Relaxed structures: I4/mmm Gd2BiO2(101) on Pnma BaSi2O5(100)

4 cells of Gd2BiO2(101) on 3 of BaSi2O5(100), with [010] along [010]; the film is strained by −1.4% and −2.2% in the plane and +2.2% along its normal. The learned potential PET-MAD placed the film on the substrate, for up to three pairs of terminations. DFT then relaxed up to 6 Å on each side of the interface, with the rest of the substrate held and the rest of the film rigid, and the same atoms of each slab alone.

The interface (18 Ba, 16 Bi, 32 Gd, 122 O and 36 Si atoms), relaxed in r2SCAN+rVV10:
224
Lattice="0 7.658 0 -13.742 0 0 0 0 48" pbc="T T F"
Ba -10.48 1.917 6.977
Ba -5.899 1.917 6.977
Ba -1.319 1.917 6.977
O -12.558 0.407 7.322
O -7.978 0.407 7.322
O -3.397 0.407 7.322
O -12.557 3.424 7.325
O -7.977 3.424 7.325
O -3.396 3.424 7.325
O -13.538 5.745 8.297
O -8.957 5.745 8.297
O -4.376 5.745 8.297
Si -13.089 4.213 8.58
Si -8.508 4.213 8.58
Si -3.928 4.213 8.58
Si -13.089 7.277 8.579
Si -8.508 7.277 8.579
Si -3.927 7.277 8.579
O -9.861 0.405 9.107
O -5.281 0.405 9.107
O -0.7 0.405 9.107
O -9.865 3.428 9.106
O -5.284 3.428 9.106
O -0.703 3.428 9.106
O -12.154 4.273 9.931
O -7.573 4.273 9.931
O -2.992 4.273 9.931
O -12.15 7.214 9.927
O -7.569 7.214 9.927
O -2.988 7.214 9.927
Si -10.821 0.359 10.43
Si -6.241 0.359 10.43
Si -1.66 0.359 10.43
Si -10.823 3.472 10.431
Si -6.242 3.472 10.431
Si -1.661 3.472 10.431
O -11.264 1.915 10.71
O -6.683 1.915 10.71
O -2.103 1.915 10.71
O -10.244 4.107 11.751
O -5.664 4.107 11.751
O -1.083 4.107 11.751
O -10.244 7.38 11.751
O -5.664 7.38 11.751
O -1.083 7.38 11.751
Ba -12.746 5.743 12.321
Ba -8.165 5.743 12.321
Ba -3.584 5.743 12.321
Ba -10.158 1.914 13.496
Ba -5.577 1.914 13.496
Ba -0.996 1.914 13.496
O -12.659 0.278 14.067
O -8.078 0.278 14.067
O -3.498 0.278 14.067
O -12.659 3.551 14.067
O -8.078 3.551 14.067
O -3.498 3.551 14.067
O -11.594 5.743 15.088
O -7.013 5.743 15.088
O -2.433 5.743 15.088
Si -12.073 4.201 15.382
Si -7.493 4.201 15.382
Si -2.912 4.201 15.382
Si -12.073 7.286 15.382
Si -7.493 7.286 15.382
Si -2.912 7.286 15.382
O -10.752 0.453 15.878
O -6.171 0.453 15.878
O -1.591 0.453 15.878
O -10.752 3.376 15.878
O -6.171 3.376 15.878
O -1.591 3.376 15.878
O -13.042 4.282 16.698
O -8.462 4.282 16.698
O -3.881 4.282 16.698
O -13.042 7.205 16.698
O -8.462 7.205 16.698
O -3.881 7.205 16.698
Si -9.783 0.372 17.195
Si -5.202 0.372 17.195
Si -0.622 0.372 17.195
Si -9.783 3.457 17.195
Si -5.202 3.457 17.195
Si -0.622 3.457 17.195
O -9.304 1.914 17.488
O -4.723 1.914 17.488
O -0.142 1.914 17.488
O -10.369 4.107 18.51
O -5.788 4.107 18.51
O -1.207 4.107 18.51
O -10.369 7.38 18.51
O -5.788 7.38 18.51
O -1.207 7.38 18.51
Ba -12.448 5.743 19.08
Ba -7.867 5.743 19.08
Ba -3.287 5.743 19.08
Ba -10.455 1.914 20.256
Ba -5.875 1.914 20.256
Ba -1.294 1.914 20.256
O -12.675 0.328 20.634
O -12.673 3.5 20.632
O -7.778 0.196 20.92
O -7.771 3.635 20.922
O -3.461 0.254 20.965
O -3.458 3.573 20.965
O -13.715 5.742 21.619
Si -13.206 4.205 21.937
Si -13.211 7.281 21.938
O -8.83 5.742 22.136
O -4.496 5.742 22.076
Si -8.392 4.169 22.273
Si -3.974 4.207 22.323
Si -8.398 7.318 22.27
Si -3.978 7.279 22.322
O -9.797 0.471 22.537
O -9.787 3.353 22.542
O -0.714 0.442 22.584
O -0.705 3.383 22.588
O -5.225 0.471 22.953
O -5.217 3.355 22.958
O -12.11 4.364 23.113
O -12.12 7.127 23.118
O -2.896 4.318 23.568
O -2.904 7.172 23.572
Si -10.93 0.428 23.714
O -11.568 1.916 23.745
Si -10.925 3.403 23.715
O -7.566 4.064 23.684
O -7.575 7.428 23.682
Si -1.597 0.411 23.964
Si -1.592 3.418 23.965
O -2.131 1.915 24.191
Si -6.16 0.354 24.292
Si -6.154 3.471 24.295
O -6.454 1.913 24.803
O -10.535 4.06 25.079
O -10.537 7.429 25.078
O -0.884 4.046 25.243
O -0.887 7.441 25.241
Ba -12.546 5.743 25.322
O -5.647 4.316 25.533
O -5.656 7.159 25.524
Ba -8.799 5.747 25.681
Ba -3.238 5.742 25.93
Gd -6.714 1.919 27.396
O -7.734 3.912 27.483
O -7.732 7.581 27.483
Gd -0.292 0.101 27.584
Gd -0.289 3.733 27.586
Gd -6.363 5.747 27.563
O -1.258 5.745 27.663
O -1.361 1.918 27.758
Bi -11.352 1.914 28.658
Bi -11.339 5.747 28.75
Bi -4.368 0.048 29.111
Bi -4.368 3.789 29.12
O -7.579 1.918 29.427
O -7.518 5.746 29.487
Gd -8.634 3.851 29.579
Gd -8.633 7.642 29.578
O -0.777 0.004 29.681
O -0.776 3.832 29.682
Gd -1.872 5.747 29.931
Gd -1.905 1.917 29.983
Gd -6.172 1.917 31.227
Gd -12.923 0.009 31.271
Gd -12.923 3.827 31.271
Gd -6.146 5.746 31.253
O -7.334 0.008 31.456
O -7.334 3.828 31.456
O -0.321 5.748 31.539
O -0.317 1.919 31.552
Bi -3.52 3.826 32.647
Bi -3.519 0.024 32.655
Bi -10.346 1.925 32.741
Bi -10.339 5.755 32.796
O -13.607 0.014 33.387
O -6.736 1.928 33.387
O -13.607 3.843 33.387
O -6.736 5.757 33.387
Gd -0.942 1.891 33.704
Gd -7.813 3.806 33.704
Gd -0.942 5.72 33.704
Gd -7.813 7.635 33.704
Gd -12.057 0.073 34.997
Gd -5.186 1.987 34.997
Gd -12.057 3.902 34.997
Gd -5.186 5.816 34.997
O -6.264 0.037 35.313
O -13.135 1.952 35.313
O -6.264 3.866 35.313
O -13.135 5.781 35.313
Bi -2.537 0.021 36.259
Bi -9.408 1.936 36.259
Bi -2.537 3.85 36.259
Bi -9.408 5.765 36.259
O -12.566 0.044 37.187
O -5.696 1.958 37.187
O -12.566 3.873 37.187
O -5.696 5.787 37.187
Gd -6.831 0.046 37.418
Gd -13.702 1.961 37.418
Gd -6.831 3.875 37.418
Gd -13.702 5.79 37.418
Gd -11.139 0.044 38.903
Gd -4.268 1.958 38.903
Gd -11.139 3.873 38.903
Gd -4.268 5.787 38.903
O -5.336 0.043 39.08
O -12.207 1.958 39.08
O -5.336 3.872 39.08
O -12.207 5.787 39.08
Bi -1.709 0.039 39.793
Bi -8.58 1.954 39.793
Bi -1.709 3.868 39.793
Bi -8.58 5.783 39.793
Gd -6.111 0.043 41.026
Gd -12.982 1.957 41.026
Gd -6.111 3.872 41.026
Gd -12.982 5.786 41.026
O -12.005 0.043 41.067
O -5.134 1.957 41.067
O -12.005 3.871 41.067
O -5.134 5.786 41.067

The strained slab of I4/mmm Gd2BiO2(101) alone (16 Bi, 32 Gd and 32 O atoms), relaxed in r2SCAN+rVV10:
80
Lattice="0 7.658 0 -13.742 0 0 0 0 26.88" pbc="T T F"
Gd -6.839 1.912 6.696
O -0.991 1.912 6.66
Gd -13.709 3.827 6.696
O -7.863 3.827 6.66
Gd -6.839 5.742 6.696
O -0.992 5.741 6.66
Gd -13.71 7.656 6.696
O -7.863 7.656 6.66
Bi -11.295 1.912 8.003
Bi -4.425 3.826 8.002
Bi -11.295 5.741 8.002
Bi -4.424 7.656 8.001
O -7.627 1.912 8.666
O -0.756 3.827 8.666
O -7.627 5.741 8.666
O -0.756 7.656 8.666
Gd -1.861 1.912 8.829
Gd -8.732 3.827 8.829
Gd -1.861 5.741 8.829
Gd -8.732 7.656 8.829
Gd -6.129 1.913 10.357
Gd -13 3.827 10.357
Gd -6.129 5.742 10.357
Gd -13 7.656 10.357
O -0.437 1.914 10.58
O -7.308 3.828 10.58
O -0.437 5.743 10.58
O -7.308 7.657 10.58
Bi -3.538 0.005 11.759
Bi -10.409 1.919 11.758
Bi -3.538 3.834 11.759
Bi -10.409 5.748 11.759
O -13.658 0.009 12.465
O -6.787 1.923 12.465
O -13.658 3.838 12.465
O -6.787 5.752 12.465
Gd -0.993 1.887 12.782
Gd -7.864 3.801 12.782
Gd -0.993 5.716 12.782
Gd -7.864 7.63 12.782
Gd -12.108 0.068 14.076
Gd -5.237 1.982 14.076
Gd -12.108 3.897 14.076
Gd -5.237 5.811 14.076
O -6.315 0.033 14.392
O -13.186 1.947 14.392
O -6.315 3.862 14.392
O -13.186 5.776 14.392
Bi -2.588 0.017 15.338
Bi -9.459 1.931 15.338
Bi -2.588 3.846 15.338
Bi -9.459 5.76 15.338
O -12.617 0.039 16.266
O -5.746 1.954 16.266
O -12.617 3.868 16.266
O -5.746 5.783 16.266
Gd -6.881 0.042 16.497
Gd -0.01 1.956 16.497
Gd -6.881 3.871 16.497
Gd -0.01 5.785 16.497
Gd -11.19 0.039 17.982
Gd -4.319 1.954 17.982
Gd -11.19 3.868 17.982
Gd -4.319 5.783 17.982
O -5.386 0.039 18.159
O -12.257 1.953 18.159
O -5.386 3.868 18.159
O -12.257 5.782 18.159
Bi -1.76 0.035 18.871
Bi -8.631 1.949 18.871
Bi -1.76 3.864 18.871
Bi -8.631 5.778 18.871
O -12.056 0.038 20.146
Gd -6.162 0.038 20.104
Gd -13.033 1.952 20.104
O -5.184 1.952 20.146
O -12.056 3.867 20.146
Gd -6.162 3.867 20.104
Gd -13.033 5.781 20.104
O -5.184 5.781 20.146

The strained slab of I4/mmm Gd2BiO2(101) alone (16 Bi, 32 Gd and 32 O atoms), relaxed in r2SCAN+rVV10:
80
Lattice="0 7.658 0 -13.742 0 0 0 0 26.88" pbc="T T F"
O -6.075 1.235 6.712
O -12.945 3.151 6.712
O -6.074 5.065 6.711
O -12.945 6.978 6.711
Gd -11.948 1.235 7.196
Gd -5.078 3.15 7.196
Gd -11.947 5.065 7.197
Gd -5.076 6.979 7.197
Gd -7.671 1.235 8.399
Gd -0.8 3.151 8.399
Gd -7.673 5.065 8.399
Gd -0.801 6.978 8.399
O -13.462 1.235 8.678
O -6.591 3.15 8.678
O -13.459 5.065 8.681
O -6.588 6.979 8.681
Bi -3.361 1.234 9.273
Bi -10.232 3.151 9.273
Bi -3.36 5.066 9.272
Bi -10.231 6.977 9.273
O -7.107 1.236 10.529
O -0.236 3.149 10.529
O -7.11 5.064 10.529
O -0.239 6.98 10.529
Gd -12.869 1.236 10.905
Gd -5.998 3.151 10.905
Gd -12.87 5.065 10.907
Gd -5.999 6.979 10.907
Gd -8.76 1.265 12.089
Gd -1.889 3.179 12.089
Gd -8.76 5.094 12.089
Gd -1.889 7.008 12.089
O -0.811 1.229 12.405
O -7.682 3.144 12.405
O -0.811 5.058 12.405
O -7.682 6.973 12.405
Bi -4.538 1.214 13.351
Bi -11.409 3.128 13.351
Bi -4.538 5.043 13.351
Bi -11.409 6.957 13.351
O -8.258 1.206 14.291
O -1.387 3.12 14.291
O -8.258 5.035 14.291
O -1.387 6.949 14.291
Gd -0.31 1.169 14.608
Gd -7.181 3.083 14.608
Gd -0.31 4.998 14.608
Gd -7.181 6.912 14.608
Gd -9.829 1.196 15.851
Gd -2.958 3.111 15.851
Gd -9.829 5.025 15.851
Gd -2.958 6.94 15.851
O -1.888 1.197 16.165
O -8.759 3.112 16.165
O -1.888 5.026 16.165
O -8.759 6.941 16.165
Bi -5.529 1.194 17.113
Bi -12.4 3.109 17.113
Bi -5.529 5.023 17.113
Bi -12.4 6.938 17.113
O -9.32 1.196 18.052
O -2.449 3.111 18.052
O -9.32 5.025 18.052
O -2.449 6.939 18.052
Gd -1.327 1.194 18.323
Gd -8.198 3.108 18.323
Gd -1.327 5.023 18.323
Gd -8.198 6.938 18.323
Gd -10.486 1.197 19.857
Gd -3.615 3.111 19.857
Gd -10.486 5.026 19.857
Gd -3.615 6.94 19.857
Bi -6.247 1.188 20.135
O -2.65 1.196 20.087
Bi -13.118 3.103 20.135
O -9.521 3.111 20.087
Bi -6.247 5.017 20.135
O -2.65 5.025 20.087
Bi -13.118 6.932 20.135
O -9.521 6.939 20.087

The interface (18 Ba, 16 Bi, 32 Gd, 122 O and 36 Si atoms), relaxed in r2SCAN+rVV10:
224
Lattice="0 7.658 0 -13.742 0 0 0 0 48" pbc="T T F"
Ba -10.48 1.917 6.669
Ba -5.899 1.917 6.669
Ba -1.319 1.917 6.669
O -12.558 0.407 7.015
O -7.978 0.407 7.015
O -3.397 0.407 7.015
O -12.557 3.424 7.017
O -7.977 3.424 7.017
O -3.396 3.424 7.017
O -13.538 5.745 7.989
O -8.957 5.745 7.989
O -4.376 5.745 7.989
Si -13.089 4.213 8.272
Si -8.508 4.213 8.272
Si -3.928 4.213 8.272
Si -13.089 7.277 8.271
Si -8.508 7.277 8.271
Si -3.927 7.277 8.271
O -9.861 0.405 8.8
O -5.281 0.405 8.8
O -0.7 0.405 8.8
O -9.865 3.428 8.798
O -5.284 3.428 8.798
O -0.703 3.428 8.798
O -12.154 4.273 9.623
O -7.573 4.273 9.623
O -2.992 4.273 9.623
O -12.15 7.214 9.62
O -7.569 7.214 9.62
O -2.988 7.214 9.62
Si -10.821 0.359 10.123
Si -6.241 0.359 10.123
Si -1.66 0.359 10.123
Si -10.823 3.472 10.123
Si -6.242 3.472 10.123
Si -1.661 3.472 10.123
O -11.264 1.915 10.403
O -6.683 1.915 10.403
O -2.103 1.915 10.403
O -10.244 4.107 11.443
O -5.664 4.107 11.443
O -1.083 4.107 11.443
O -10.244 7.38 11.443
O -5.664 7.38 11.443
O -1.083 7.38 11.443
Ba -12.746 5.743 12.013
Ba -8.165 5.743 12.013
Ba -3.584 5.743 12.013
Ba -10.158 1.914 13.189
Ba -5.577 1.914 13.189
Ba -0.996 1.914 13.189
O -12.659 0.278 13.759
O -8.078 0.278 13.759
O -3.498 0.278 13.759
O -12.659 3.551 13.759
O -8.078 3.551 13.759
O -3.498 3.551 13.759
O -11.594 5.743 14.78
O -7.013 5.743 14.78
O -2.433 5.743 14.78
Si -12.073 4.201 15.075
Si -7.493 4.201 15.075
Si -2.912 4.201 15.075
Si -12.073 7.286 15.075
Si -7.493 7.286 15.075
Si -2.912 7.286 15.075
O -10.752 0.453 15.571
O -6.171 0.453 15.571
O -1.591 0.453 15.571
O -10.752 3.376 15.571
O -6.171 3.376 15.571
O -1.591 3.376 15.571
O -13.042 4.282 16.391
O -8.462 4.282 16.391
O -3.881 4.282 16.391
O -13.042 7.205 16.391
O -8.462 7.205 16.391
O -3.881 7.205 16.391
Si -9.783 0.372 16.887
Si -5.202 0.372 16.887
Si -0.622 0.372 16.887
Si -9.783 3.457 16.887
Si -5.202 3.457 16.887
Si -0.622 3.457 16.887
O -9.304 1.914 17.181
O -4.723 1.914 17.181
O -0.142 1.914 17.181
O -10.369 4.107 18.202
O -5.788 4.107 18.202
O -1.207 4.107 18.202
O -10.369 7.38 18.202
O -5.788 7.38 18.202
O -1.207 7.38 18.202
Ba -12.448 5.743 18.773
Ba -7.867 5.743 18.773
Ba -3.287 5.743 18.773
Ba -10.455 1.914 19.948
Ba -5.875 1.914 19.948
Ba -1.294 1.914 19.948
O -3.353 0.285 20.44
O -3.341 3.55 20.442
O -8.118 0.314 20.487
O -8.117 3.522 20.491
O -12.474 0.241 20.626
O -12.462 3.601 20.631
O -4.414 5.744 21.447
O -9.085 5.747 21.561
O -13.551 5.749 21.727
Si -8.606 4.196 21.831
Si -3.929 4.202 21.754
Si -8.614 7.301 21.827
Si -3.94 7.29 21.751
Si -13.065 4.2 21.964
Si -13.074 7.3 21.96
O -5.268 0.465 22.207
O -5.248 3.359 22.215
O -0.669 0.476 22.396
O -0.654 3.358 22.405
O -9.859 0.443 22.511
O -9.844 3.401 22.53
O -7.5 4.287 23.022
O -7.522 7.216 23.031
O -2.987 4.285 23.072
O -3.004 7.217 23.072
O -12.121 4.264 23.316
O -12.132 7.253 23.315
Si -6.21 0.406 23.542
Si -6.199 3.428 23.544
Si -1.714 0.396 23.66
Si -1.704 3.44 23.665
Si -10.807 0.41 23.847
O -6.726 1.918 23.795
O -2.242 1.919 23.899
Si -10.802 3.446 23.858
O -11.29 1.928 24.114
O -5.651 4.185 24.806
O -5.664 7.299 24.8
O -1.238 4.186 24.966
O -1.245 7.3 24.957
O -10.236 4.126 25.195
Ba -7.868 5.748 25.151
O -10.232 7.396 25.184
Ba -3.693 5.748 25.348
Ba -12.991 5.756 25.44
Gd -10.299 0.056 27.566
Gd -10.276 3.893 27.596
O -11.388 5.797 27.596
O -11.185 1.982 27.697
Bi -7.505 1.96 27.945
Gd -3.427 1.987 27.886
O -4.138 4.102 27.947
Bi -0.636 0.306 28.002
Bi -0.646 3.658 28.029
O -4.133 7.536 27.959
Bi -7.713 5.838 28.414
Gd -2.931 5.82 28.643
Gd -12.212 1.98 29.673
Gd -12.332 5.81 29.653
O -11.095 0.022 29.797
Gd -5.482 0.071 29.769
O -11.093 3.94 29.804
Gd -5.49 3.908 29.761
O -4.284 1.993 29.89
O -4.401 5.815 30.168
Bi -8.054 1.988 30.935
Bi -1.131 0.086 30.957
Bi -1.132 3.893 30.977
Bi -8.066 5.824 31.304
O -11.719 5.813 31.847
O -4.79 0.093 31.926
O -11.682 1.985 31.864
O -4.798 3.882 31.922
Gd -10.609 0.059 32.069
Gd -3.698 1.991 32.146
Gd -10.607 3.912 32.072
Gd -3.688 5.816 32.265
Gd -6.357 0.098 33.503
Gd -13.228 2.013 33.503
Gd -6.357 3.927 33.503
Gd -13.228 5.842 33.503
O -12.149 0.063 33.819
O -5.278 1.977 33.819
O -12.149 3.892 33.819
O -5.278 5.806 33.819
Bi -2.134 0.047 34.764
Bi -9.005 1.962 34.764
Bi -2.134 3.876 34.764
Bi -9.005 5.791 34.764
O -5.854 0.039 35.704
O -12.725 1.954 35.704
O -5.854 3.868 35.704
O -12.725 5.783 35.704
Gd -11.648 0.003 36.021
Gd -4.777 1.917 36.021
Gd -11.648 3.832 36.021
Gd -4.777 5.746 36.021
Gd -7.502 0.032 37.164
Gd -0.631 1.946 37.164
Gd -7.502 3.861 37.164
Gd -0.631 5.775 37.164
O -13.304 0.03 37.569
O -6.433 1.945 37.569
O -13.304 3.859 37.569
O -6.433 5.774 37.569
Bi -3.328 0.016 38.782
Bi -10.199 1.93 38.782
Bi -3.328 3.845 38.782
Bi -10.199 5.759 38.782
O -6.981 0.028 39.419
O -0.11 1.943 39.419
O -6.981 3.857 39.419
O -0.11 5.772 39.419
Gd -12.816 0.028 39.689
Gd -5.945 1.943 39.689
Gd -12.816 3.857 39.689
Gd -5.945 5.772 39.689
Gd -8.463 0.032 40.903
Gd -1.592 1.946 40.903
Gd -8.463 3.861 40.903
Gd -1.592 5.775 40.903
O -0.641 0.03 41.361
O -7.512 1.944 41.361
O -0.641 3.859 41.361
O -7.512 5.773 41.361

The strained slab of I4/mmm Gd2BiO2(101) alone (16 Bi, 32 Gd and 32 O atoms), relaxed in r2SCAN+rVV10:
80
Lattice="0 7.658 0 -13.742 0 0 0 0 26.88" pbc="T T F"
O -4.033 0.087 6.74
Bi -0.392 0.085 6.676
O -10.904 2.001 6.74
Bi -7.263 2 6.677
O -4.033 3.915 6.74
Bi -0.392 3.915 6.676
O -10.903 5.83 6.74
Bi -7.263 5.829 6.677
Gd -9.909 0.087 6.986
Gd -3.038 2.001 6.987
Gd -9.91 3.916 6.986
Gd -3.039 5.83 6.986
Gd -5.374 0.086 8.527
Gd -12.245 2.001 8.527
Gd -5.373 3.915 8.527
Gd -12.244 5.83 8.527
O -11.089 0.087 8.812
O -4.218 2.001 8.812
O -11.088 3.915 8.812
O -4.218 5.83 8.812
Bi -1.13 0.087 9.618
Bi -8.001 2.004 9.618
Bi -1.13 3.918 9.618
Bi -8.001 5.83 9.618
O -4.771 0.086 10.716
O -11.642 2 10.716
O -4.771 3.915 10.716
O -11.642 5.829 10.716
Gd -10.537 0.087 10.976
Gd -3.666 2.001 10.976
Gd -10.537 3.916 10.976
Gd -3.666 5.83 10.976
Gd -6.36 0.114 12.273
Gd -13.231 2.028 12.273
Gd -6.36 3.943 12.273
Gd -13.231 5.857 12.273
O -12.153 0.078 12.589
O -5.282 1.993 12.589
O -12.153 3.907 12.589
O -5.282 5.822 12.589
Bi -2.138 0.062 13.535
Bi -9.009 1.977 13.535
Bi -2.138 3.891 13.535
Bi -9.009 5.806 13.535
O -5.858 0.054 14.475
O -12.729 1.969 14.475
O -5.858 3.883 14.475
O -12.729 5.798 14.475
Gd -11.652 0.018 14.792
Gd -4.781 1.932 14.792
Gd -11.652 3.847 14.792
Gd -4.781 5.761 14.792
Gd -7.506 0.047 15.934
Gd -0.635 1.962 15.934
Gd -7.506 3.876 15.934
Gd -0.635 5.791 15.934
O -13.307 0.045 16.339
O -6.436 1.96 16.339
O -13.307 3.874 16.339
O -6.436 5.789 16.339
Bi -3.331 0.031 17.552
Bi -10.202 1.946 17.552
Bi -3.331 3.86 17.552
Bi -10.202 5.774 17.552
O -6.984 0.043 18.189
O -0.113 1.958 18.189
O -6.984 3.872 18.189
O -0.113 5.787 18.189
Gd -12.819 0.044 18.459
Gd -5.948 1.958 18.459
Gd -12.819 3.873 18.459
Gd -5.948 5.787 18.459
Gd -8.466 0.047 19.673
Gd -1.595 1.962 19.673
Gd -8.466 3.876 19.673
Gd -1.595 5.791 19.673
O -0.645 0.045 20.131
O -7.516 1.959 20.131
O -0.645 3.874 20.131
O -7.516 5.788 20.131
